Relaxed structures from a DFT study of the aqueous cleavage of the Si-C bond of Si(OH)3-CH2SiH3 (a cluster model of SiC or SiCO) by water; 3 further explicit waters

They can include metastable forms and fragments. Learned potentials proposed many of the starting structures.

The reactants' complex (1 C, 16 H, 7 O and 2 Si atoms, singlet), relaxed in B3LYP-D4 in a continuum of water:
26
pbc="F F F"
O 0.852 1.299 -1.458
Si -0.183 1.297 -0.172
O -1.488 0.344 -0.495
O 0.605 0.773 1.179
C -0.788 3.013 0.134
Si -1.944 3.278 1.584
O 0.014 -3.199 1.15
O 2.126 -1.476 0.751
O -0.857 -2.22 -1.226
O 1.61 -1.305 -1.934
H 1.197 0.421 -1.747
H -1.329 -0.591 -0.772
H 1.191 -0.018 1.097
H -1.304 3.366 -0.777
H 0.089 3.669 0.277
H -2.337 4.708 1.684
H -3.185 2.474 1.434
H -1.297 2.893 2.865
H 0.85 -2.676 1.115
H 0.294 -4.127 1.157
H 2.161 -1.474 -0.236
H 3.042 -1.547 1.059
H -0.63 -2.693 -0.383
H -1.488 -2.783 -1.698
H 2.062 -1.669 -2.71
H 0.733 -1.758 -1.876

The products' complex (1 C, 16 H, 7 O and 2 Si atoms, singlet), relaxed in B3LYP-D4 in a continuum of water:
26
pbc="F F F"
O -3.325 1.18 -0.909
Si -2.055 0.286 -0.396
O -2.548 -1.223 -0.03
O -1.353 1.046 0.86
C 2.313 0.837 -0.107
Si 1.724 2.587 -0.389
O -1.036 0.135 -1.686
O -0.404 -2.694 0.783
O 0.733 -2.057 -1.596
O 0.074 -0.57 2.48
H -3.946 1.524 -0.25
H -1.863 -1.856 0.302
H -0.805 0.502 1.49
H 1.492 0.21 0.269
H 3.131 0.818 0.631
H 0.636 2.631 -1.405
H 2.831 3.445 -0.892
H 1.207 3.2 0.862
H 0.116 -2.592 -0.057
H -0.574 0.929 -1.999
H -0.419 -3.641 0.989
H -0.378 -0.714 3.326
H 0.165 -1.264 -1.715
H 1.631 -1.703 -1.501
H -0.031 -1.417 1.986
H 2.684 0.399 -1.047

An intermediate (1 C, 16 H, 7 O and 2 Si atoms, singlet), relaxed in B3LYP-D4 in a continuum of water:
26
pbc="F F F"
O -0.853 0.386 0.53
Si -1.013 -0.618 -0.644
O -1.895 -0.299 -1.946
O -0.92 -2.206 -0.442
C 2.61 -0.614 0.335
Si 1.918 0.186 -1.183
O -0.093 -0.544 2.93
O -1.326 2.981 0.019
O 0.204 -2.997 1.789
O -2.342 2.247 -2.398
H -0.408 -0.138 2.077
H -2.08 0.669 -2.17
H -0.475 -2.557 0.397
H 3.638 -0.248 0.495
H 2.645 -1.707 0.213
H 1.634 1.63 -1.076
H 0.553 -0.451 -1.5
H 2.658 -0.13 -2.426
H 0.152 -2.158 2.317
H -0.847 -0.49 3.535
H -1.779 2.602 -3.104
H -1.15 2.038 0.288
H 1.151 -3.16 1.661
H -1.999 3.304 0.636
H -1.992 2.645 -1.557
H 2.007 -0.37 1.221

An intermediate (1 C, 16 H, 7 O and 2 Si atoms, singlet), relaxed in B3LYP-D4 in a continuum of water:
26
pbc="F F F"
O 1.887 -0.259 1.628
Si 0.686 -0.329 0.306
O 1.377 1.071 -0.43
O -0.532 -0.085 1.49
C 1.186 -2.073 -0.238
Si 0.173 -3.415 0.571
O -0.588 -0.199 -0.951
O -1.628 2.402 1.363
O -0.229 3.042 -0.696
O -1.48 1.73 -2.482
H 2.728 -0.685 1.417
H -0.836 2.898 0.122
H -0.167 -0.15 2.386
H 1.062 -2.183 -1.328
H 2.242 -2.286 0.003
H 0.325 -3.397 2.05
H 0.57 -4.771 0.102
H -1.276 -3.252 0.267
H -1.303 -0.836 -0.819
H -1.143 0.921 -1.982
H -1.318 1.459 1.437
H -2.579 2.351 1.182
H 0.492 2.308 -0.591
H 2.176 1.348 0.043
H -1.053 1.706 -3.352
H -0.773 2.685 -1.495
